Relaxed structures: amorphous Ta50Ti22Ge20Nb8 oxide

A learned potential made each cell by melting and quenching, and DFT then relaxed it at 0 K.

A cell of the glass, with its volume free (Ge6Nb2O71Ta16Ti7), relaxed in r2SCAN+rVV10:
102
Lattice="11.1928 0 0 0 11.1928 0 0 0 11.1928" pbc="T T T"
O 7.065 2.681 0.044
O 7 5.481 0.02
Ta 0.771 5.719 0.348
O 4.646 6.902 0.299
Ge 6.413 7.1 0.42
Ta 8.566 1.71 0.541
O 10.855 7.22 0.561
O 0.764 11.076 1.063
O 3.141 2.384 1.174
O 8.98 9.001 1.152
O 9.231 3.185 1.535
O 3.585 10.922 1.503
O 2.346 5.805 1.606
Ge 4.084 6.096 1.74
O 8.107 0.601 1.927
Ge 9.678 7.544 1.865
O 4.745 4.457 1.953
O 8.838 6.001 1.996
O 6.644 7.516 2.089
O 0.078 5.124 2.307
Ta 1.911 0.053 2.474
Ge 4.861 0.099 2.639
O 5.422 1.785 2.673
Ti 3.895 3.156 2.745
O 5.977 9.989 2.801
Ta 9.351 4.392 3.005
O 4.53 6.801 3.249
O 1.501 1.672 3.316
Ti 8.022 10.675 3.396
O 2.408 4.023 3.515
Ge 1.387 5.495 3.468
O 10.165 7.897 3.498
O 1.459 9.858 3.583
O 7.667 3.621 3.715
O 1.712 7.164 3.758
Ta 5.899 8.102 3.791
O 7.869 8.881 3.765
O 3.724 0.242 4.015
O 10.454 3.232 4.043
O 9.662 10.94 4.095
O 7.03 0.617 4.425
Ta 6.481 2.439 4.483
O 3.969 8.758 4.531
O 4.768 3.286 4.589
O 9.43 5.661 4.57
Ti 8.887 7.511 4.81
Nb 0.999 2.759 4.907
O 7.013 7.043 4.922
Ta 1.963 8.578 5.043
O 0.787 4.949 5.102
Ti 4.185 10.439 5.537
O 0.619 0.985 5.604
O 6 9.548 5.659
O 2.559 2.816 5.84
O 0.162 9.189 5.8
Ta 10.342 11.138 5.876
O 8.771 9.278 6.11
O 4.855 5.633 6.215
O 6.832 2.437 6.33
Ti 10.43 5.146 6.258
O 2.681 9.972 6.293
Ti 3.866 4.036 6.421
O 1.953 7.277 6.415
O 9.183 1.284 6.525
O 9.885 7.053 6.5
O 4.763 0.655 6.565
O 8.803 4.396 6.692
O 11.164 3.287 6.775
Ta 7.169 9.375 7.14
Ti 8.57 2.804 7.425
O 2.641 4.842 7.525
Ta 10.452 8.631 7.565
O 4.633 3.08 7.684
Ge 5.261 6.45 7.696
O 6.316 7.842 7.733
O 10.549 10.518 7.704
Ta 5.702 1.482 7.95
O 0.181 5.382 8.018
O 6.836 10.997 7.99
Ta 2.001 6.496 8.189
O 3.803 7.083 8.443
O 0.662 8.003 8.54
O 8.739 8.797 8.626
O 7.084 2.736 8.722
Ta 0.225 3.424 8.749
O 6.174 5.327 8.658
O 0.361 1.475 8.808
O 9.555 3.137 8.977
O 4.781 1.229 9.579
O 2.051 3.198 9.604
Ta 6.339 4.094 10.089
O 1.846 6.293 10.154
O 10.548 9.873 10.228
Nb 0.364 0.294 10.296
O 2.274 0.588 10.298
Ta 3.317 2.173 10.483
O 4.59 3.783 10.477
Ta 8.65 9.489 10.512
O 8.088 0.024 10.559
O 11.174 4.366 10.588
O 7.06 8.342 10.595
O 10.345 1.475 11.066

A cell of the glass, with its volume free (Ge6Nb3O71Ta15Ti7), relaxed in r2SCAN+rVV10:
102
Lattice="11.3977 0 0 0 11.3977 0 0 0 11.3977" pbc="T T T"
Ta 7.51 3.332 0.017
Ge 2.255 1.09 0.141
O 0.694 1.878 0.132
O 4.802 7.194 0.085
O 11.049 4.332 0.196
O 7.414 1.286 0.324
O 8.212 5.088 0.303
Ta 6.388 8.183 0.405
O 11.291 9.224 0.438
O 5.995 10.008 0.352
O 3.25 2.445 0.676
O 10.291 6.662 0.656
O 8.347 8.282 0.887
O 5.92 3.374 1.083
Nb 3.238 6.759 1.053
O 1.303 7.194 1.241
O 2.21 11.152 1.24
Ta 6.628 0.071 1.438
Ti 9.681 5.032 1.413
Nb 1.599 9.367 1.472
Ge 4.581 2.515 1.805
O 8.739 3.235 1.779
O 4.952 0.767 1.905
O 3.202 8.491 2
O 3.662 5.419 2.233
O 6.39 7.688 2.322
Ti 8.387 7.679 2.715
O 7.573 10.427 2.718
O 11.218 4.417 2.877
O 8.862 5.901 2.962
O 7.093 1.341 3.144
O 0.933 9.959 3.108
Ge 8.3 2.593 3.374
O 4.456 3.246 3.376
O 9.77 8.513 3.454
O 0.959 1.714 3.93
O 9.888 2.176 3.982
Ta 4.336 5.092 4.014
O 4.001 7.068 4.184
O 5.619 9.694 4.179
Nb 11.278 3.379 4.329
O 7.676 3.84 4.364
O 6.066 5.679 4.465
O 7.617 7.492 4.484
Ta 5.653 7.872 4.512
Ta 0.938 11.332 4.541
Ta 6.987 11.162 4.559
O 2.746 10.843 4.842
Ta 8.196 5.571 5.044
O 10.682 10.486 4.994
Ti 9.615 9.035 5.223
O 9.982 4.639 5.323
O 8.087 1.123 5.43
O 3.186 4.72 5.376
O 8.061 9.912 5.449
O 5.58 0.29 5.72
O 3.301 2.015 5.893
O 9.38 7.112 5.966
Ti 3.792 0.317 6.057
O 0.879 3.719 6.105
O 0.86 0.499 6.44
O 5.642 7.963 6.42
O 7.384 5.212 6.675
Ge 8.474 1.669 7.027
Ta 2.753 3.566 6.962
O 9.909 2.651 7.096
O 0.354 6.504 7.121
O 10.249 9.027 7.154
Ti 10.685 4.266 7.262
O 4.661 3.709 7.463
O 7.191 2.65 7.617
Ge 10.136 7.136 7.613
O 3.214 11.053 7.681
O 8.815 0.229 7.969
Ta 6.288 4.307 8.035
O 9.579 5.47 8.039
O 7.517 9.121 7.999
O 2.518 5.113 8.103
Ta 1.328 0.571 8.242
O 2.633 7.969 8.228
O 2.195 2.305 8.272
Ge 1.637 6.564 8.331
Ta 5.99 7.981 8.345
O 5.678 6.119 8.467
Ta 9.116 9.866 8.531
O 1.022 10.105 8.726
O 0.121 3.906 8.931
O 4.767 9.173 9.041
O 11.186 1.177 9.151
O 9.756 7.927 9.233
Ta 2.819 9.598 9.236
O 0.621 6.748 9.766
O 6.563 3.859 9.867
O 2.602 0.294 10.003
O 6.971 7.757 10.077
Ta 10.953 2.744 10.265
O 9.105 2.737 10.39
O 9.136 10.012 10.391
O 2.524 8.997 10.933
Ti 9.898 8.407 11.124
O 2.446 5.522 11.221
Ti 0.67 5.943 11.358

A cell of the glass, with its volume free (Ge6Nb3O69Ta15Ti6), relaxed in r2SCAN+rVV10:
99
Lattice="11.1852 0 0 0 11.1852 0 0 0 11.1852" pbc="T T T"
O 1.613 1.408 0.039
Ta 5.073 2.894 0.222
O 2.035 7.373 0.202
O 4.572 1.121 0.294
O 5.196 9.607 0.396
O 0.097 3.653 0.571
Ta 9.802 5.06 0.769
Ta 1.735 3.036 0.977
O 11.152 8.974 1.137
O 8.533 6.287 1.341
O 0.104 6.328 1.368
O 6.939 0.208 1.707
O 5.436 3.543 1.866
O 2.31 4.77 1.899
Ti 5.15 8.621 1.939
Ta 2.127 6.7 1.972
O 3.966 7.252 2.014
O 6.803 8.022 2.142
O 9.636 4.203 2.511
O 1.956 2.506 2.795
Ti 10.831 8.947 2.893
O 9.095 9.921 2.906
O 9.669 1.375 3.057
Ta 7.996 6.928 3.122
O 1.434 8.029 3.144
Ta 8.135 0.256 3.153
O 7.392 2.445 3.385
O 9.777 7.429 3.376
O 7.079 5.273 3.505
O 5.024 9.593 3.501
O 0.453 10.512 3.476
Ge 9.082 2.969 3.573
Ta 5.885 3.8 3.806
O 4.183 4.546 3.916
Nb 2.251 3.99 4.039
O 4.859 1.921 4.105
O 1.869 5.908 4.05
O 7.441 7.825 4.796
O 0.565 3.935 4.851
O 3.81 7.339 4.953
O 7.559 11.181 4.971
O 2.503 9.365 5.078
O 2.094 0.787 5.185
Nb 4.414 9.042 5.193
O 9.305 3.261 5.265
Ta 1.714 7.429 5.287
O 0.187 8.6 5.294
Ta 0.85 10.536 5.293
Ta 3.82 1.534 5.536
O 2.958 3.209 5.668
O 6.309 3.812 5.682
O 9.056 5.913 5.691
O 10.301 11.091 5.849
Ti 10.367 4.592 5.937
O 4.299 10.874 6.211
Ge 8.636 10.846 6.31
O 0.513 6.173 6.454
Ta 8.061 7.254 6.521
O 5.582 8.708 6.661
O 8.303 9.276 7.037
O 5.031 1.835 7.125
O 2.462 7.66 7.086
Ge 5.877 3.396 7.286
O 6.576 6.459 7.341
O 1.384 10.156 7.302
O 8.576 0.922 7.533
O 4.442 4.375 7.701
O 10.397 4.382 7.749
O 9.32 7.279 8.079
Ti 4.501 11.176 8.127
Ti 5.472 7.762 8.233
O 7.309 3.412 8.272
Ta 0.19 5.883 8.437
Ta 2.074 8.96 8.465
O 0.412 1.297 8.6
O 3.984 9.393 8.607
Ge 9.916 0.798 8.692
O 3.133 0.955 8.809
O 1.857 5.096 8.876
O 10.01 10.258 8.973
O 0.693 7.717 9.114
O 5.895 0.148 9.162
O 6.817 8.305 9.198
Ta 3.768 4.953 9.323
O 4.226 6.732 9.274
Ta 8.717 8.881 9.26
Ge 1.636 0.611 9.678
Ge 7.971 2.941 9.825
O 9.311 1.841 9.938
O 1.609 10.088 10.004
O 5.414 4.306 10.114
O 10.65 5.795 10.217
O 7.81 10.241 10.491
O 9.529 8.054 10.627
O 6.78 2.083 10.812
O 8.515 4.247 10.807
O 3.195 3.615 10.887
Ti 0.168 7.62 11.118
Nb 6.277 11.071 11.091

A cell of the glass, with its volume free (Ge6Nb2O71Ta16Ti7), relaxed in r2SCAN+rVV10:
102
Lattice="11.1461 0 0 0 11.1461 0 0 0 11.1461" pbc="T T T"
O 10.151 6.608 0.077
O 6.53 2.736 0.266
Ti 10.407 4.876 0.314
Ti 6.503 7.945 0.327
O 10.628 9.281 0.507
O 4.28 0.388 0.656
O 3.669 3.458 0.73
O 8.767 4.197 0.68
O 5.867 9.571 0.696
O 4.686 7.174 0.897
O 6.586 5.786 0.98
O 10.928 1.83 1.114
Ge 3.233 8.095 1.219
O 8.26 8.092 1.28
Ta 7.2 3.915 1.624
O 1.596 7.482 1.555
O 0.005 4.664 1.896
O 2.376 1.811 1.999
O 1.181 10.489 2.046
Ta 0.393 8.849 2.092
Ta 5.176 10.709 2.12
O 3.7 9.432 2.381
O 5.164 4.26 2.527
Ta 5.475 6.214 2.613
Ta 0.624 1.142 2.735
O 5.221 1.435 2.769
O 7.913 2.456 2.754
Ta 3.523 3.204 2.801
O 6.31 7.964 2.788
O 7.162 10.603 2.763
O 3.603 6.791 3.02
O 9.98 0.379 3.07
O 10.006 8.543 3.122
O 7.313 5.228 3.192
Ta 8.077 8.733 3.194
O 2.278 4.375 3.366
Ta 8.307 0.893 3.776
O 0.223 2.615 3.799
Nb 0.038 4.511 3.839
O 1.678 8.625 3.932
O 0.627 6.312 4.067
Ge 2.231 6.921 4.133
O 1.765 0.447 4.242
O 4.627 10.716 4.17
O 9.417 4.734 4.259
Ti 2.737 10.141 4.332
O 3.97 2.647 4.596
O 8.063 7.462 4.579
Ge 5.072 1.286 4.708
O 5.621 6.076 4.668
O 8.496 10.055 4.701
O 6.803 1.299 5.092
Ta 7.784 5.612 5.108
O 9.181 1.527 5.39
O 3 6.627 5.676
O 0.562 4.223 5.822
O 7.227 3.864 5.87
Ti 9.582 9.533 6.138
O 2.951 9.889 6.092
O 11.046 10.631 6.236
Ta 4.818 6.777 6.291
O 5.137 8.576 6.346
O 9.142 5.825 6.441
O 10.614 8.061 6.372
O 4.684 0.879 6.473
Nb 8.093 2.454 6.666
O 6.635 6.209 6.877
Ta 4.544 10.316 7.131
O 8.289 8.405 7.245
O 9.531 3.293 7.484
O 0.702 1.884 7.581
Ta 0.365 3.803 7.554
O 9.122 10.759 7.7
Ta 9.906 6.959 7.771
Ta 11.036 0.258 7.984
O 4.277 6.096 7.999
O 6.292 10.234 8.039
O 7.188 1.877 8.235
O 2.139 4.113 8.171
O 0.271 5.797 8.198
O 2.136 7.87 8.356
Ti 7.87 9.609 8.504
Ta 2.42 5.966 8.687
Ti 6.721 6.05 8.751
O 3.656 10.311 8.762
O 8.482 6.17 8.965
O 0.986 10.308 8.979
O 6.208 4.37 9.197
O 10.135 8.294 9.168
Ge 2.349 9.274 9.333
O 4.488 2.068 9.527
O 10.131 1.026 9.569
Ti 6.192 2.665 9.596
O 6.094 7.419 9.748
O 11.015 3.702 10.04
O 1.7 1.557 10.306
O 7.959 9.018 10.272
O 2.501 5.929 10.42
Ge 0.014 2.008 10.568
Ge 9.485 8.22 10.86
O 2.745 9.105 10.994
Ta 3.386 1.858 11.057

A cell of the glass, with its volume free (Ge6Nb3O71Ta15Ti7), relaxed in r2SCAN+rVV10:
102
Lattice="11.2661 0 0 0 11.2661 0 0 0 11.2661" pbc="T T T"
Ge 5.689 4.015 0.213
O 3.252 6.591 0.379
O 1.245 3.147 0.541
O 5.699 2.302 0.645
Ge 4.964 7.008 0.555
Ti 1.533 8.402 0.576
O 9.35 8.679 0.848
O 0.473 9.767 0.816
O 8.289 2.659 0.876
O 7.229 10.752 0.932
O 5.879 5.54 1.065
O 4.843 11.081 1.218
O 2.9 9.53 1.554
O 5.412 8.236 1.683
O 11.207 1.486 1.882
O 10.177 4.07 2.108
Ta 0.691 3.582 2.267
Ta 6.171 9.889 2.345
O 1.474 7.898 2.533
O 1.455 5.228 2.582
Ge 9.339 8.695 2.552
Ta 8.579 3.089 2.66
O 7.677 8.835 2.986
O 6.701 3.29 3.058
O 10.13 7.232 3.155
O 10.099 10.155 3.241
O 4.486 9.938 3.436
Ta 11.185 0.381 3.479
Ti 0.537 6.639 3.539
O 1.514 10.754 3.501
Ta 2.819 9.225 3.554
O 9.23 1.659 3.672
O 6.61 11.123 3.77
O 1.084 2.508 3.869
O 8.539 4.553 4.043
O 3.573 7.539 4.191
O 5.908 5.841 4.29
O 11.198 4.911 4.684
Nb 6.5 4.115 4.784
Ge 5.062 7.187 5.037
O 0.874 7.557 5.071
O 6.145 8.554 5.116
O 10.87 0.793 5.311
Ti 6.616 10.286 5.369
Ti 0.828 3.399 5.507
O 4.935 3.546 5.497
Ge 9.476 4.947 5.495
O 2.917 9.976 5.472
O 7.475 2.369 5.595
Nb 8.953 1.326 5.798
O 2.421 4.109 5.911
O 8.314 10.872 5.859
O 9.724 6.532 6.117
O 10.005 3.375 6.215
O 7.639 4.836 6.35
O 0.158 9.83 6.4
Ta 10.968 7.987 6.525
O 5.445 11.063 6.456
O 4.768 6.713 6.694
O 3.666 1.553 7.043
O 0.771 2.312 7
Ta 3.621 10.748 6.961
Ta 3.745 3.361 7.122
O 9.26 8.661 7.246
O 9.72 1.164 7.598
Ta 0.194 0.012 7.661
O 6.545 8.782 7.932
O 5.446 3.906 7.999
O 0.627 7.336 7.967
O 3.975 9.183 7.977
O 2.037 11.122 7.961
Ti 7.06 4.637 8.165
Nb 10.619 3.014 8.276
O 11.184 4.712 8.306
Ta 5.011 7.655 8.381
O 6.792 6.39 8.537
O 8.603 3.484 8.557
Ta 8.177 8.04 8.6
O 2.765 3.903 8.667
O 3.544 6.454 8.975
O 10.961 10.216 9.034
O 0.47 1.566 9.197
O 9.314 6.553 9.278
Ti 11.11 6.469 9.409
O 8.578 9.273 9.864
O 7.487 1.343 9.953
O 4.769 11.253 10.004
Ta 2.815 5.212 10.117
Ge 8.344 2.851 10.316
O 7.014 4.121 10.277
O 5.443 7.749 10.294
O 10.148 2.916 10.36
O 2.649 9.131 10.428
O 1.01 5.49 10.497
O 0.126 7.904 10.567
Ti 10.251 9.642 10.824
O 4.047 4.045 10.958
O 10.158 0.231 11.133
Ta 6.173 0.647 11.131
Ta 0.262 1.506 11.111
O 1.991 0.631 11.212
Ta 3.349 10.631 11.254

A cell of the glass, with its volume free (Ge7Nb2O71Ta16Ti6), relaxed in r2SCAN+rVV10:
102
Lattice="11.1567 0 0 0 11.1567 0 0 0 11.1567" pbc="T T T"
Ge 2.068 6.689 0.128
Ta 6.963 3.212 0.163
Nb 3.469 1.016 0.317
O 3.735 8.925 0.385
Ge 1.145 3.927 0.603
O 6.68 9.451 0.71
O 6.756 6.873 0.913
Ti 7.805 10.946 1.014
O 7.298 1.532 1.107
O 5.411 3.672 1.146
O 2.788 4.152 1.131
O 9.619 10.569 1.096
Ta 8.517 6.083 1.232
O 7.963 4.319 1.392
O 2.085 1.447 1.515
O 4.757 0.89 1.779
O 2.162 7.107 1.801
O 4.819 7.432 1.926
O 10.914 8.183 1.96
O 0.334 3.5 2.144
O 1.779 9.871 2.278
Ta 11 10.016 2.322
O 8.397 7.735 2.446
Ta 6.531 8.34 2.353
O 9.943 5.714 2.483
Ta 3.185 8.544 2.488
Ta 4.02 4.015 2.63
O 7.196 10.516 2.858
O 4.858 9.608 2.998
Ge 5.563 0.063 3.096
O 0.079 0.636 3.132
Nb 1.189 2.142 3.09
O 3.136 2.615 3.449
O 3.078 5.331 3.553
Ta 10.282 7.191 3.581
O 5.494 4.181 3.925
O 10.168 9.4 3.984
O 6.4 7.588 4.153
O 3.112 7.893 4.187
O 0.706 6.734 4.381
O 5.427 0.809 4.653
O 0.842 2.495 4.929
O 9.022 6.829 4.95
O 8.659 0.556 5.159
Ta 2.508 6.263 5.207
O 2.706 0.549 5.616
Ti 7.376 7.307 5.607
O 7.078 2.902 5.815
Ta 5.594 4.265 5.795
Ta 9.529 10.045 5.787
O 4.171 5.551 5.88
O 7.926 9.046 5.889
O 11.084 0.089 6.125
O 1.443 4.979 6.245
Ta 4.417 0.669 6.309
Ti 1.124 1.321 6.261
O 6.999 5.472 6.343
O 4.488 2.757 6.483
Ta 7.95 1.507 6.616
O 2.345 7.634 6.558
O 10.677 8.725 6.58
O 4.682 9.998 6.689
O 6.074 7.457 7.158
Ge 0.996 8.277 7.413
O 6.31 0.898 7.522
O 8.829 10.849 7.536
O 0.843 2.42 7.724
O 9.153 2.383 7.703
Ge 1.141 4.218 7.763
Ge 5.403 8.886 7.864
O 5.465 4.392 8.025
O 3.704 1.194 8.096
O 8.567 6.437 8.191
O 1.622 9.667 8.292
O 0.439 6.903 8.366
O 2.758 4.123 8.52
Ta 6.779 5.826 8.484
Ta 4.234 2.955 8.609
O 10.812 4.427 8.682
O 6.56 9.793 8.777
O 4.093 8.512 8.976
Ti 9.971 6.98 9.194
Ge 6.155 0.319 9.341
Ti 9.234 10.511 9.25
O 10.468 0.624 9.449
Ta 10.299 2.573 9.354
O 9.742 8.769 9.432
O 6.118 7.124 9.636
O 5.986 2.184 9.728
Ta 2.714 9.504 9.875
O 7.077 4.689 9.975
O 7.783 0.147 10.2
O 4.63 11.042 10.199
O 3.566 2.501 10.416
O 8.875 2.856 10.437
O 1.521 8.142 10.449
O 0.606 2.755 10.621
O 2.111 11.098 10.655
O 3.726 6.319 10.755
O 9.465 6.328 10.84
O 0.842 5.492 11.016
Ti 5.018 7.519 11.082
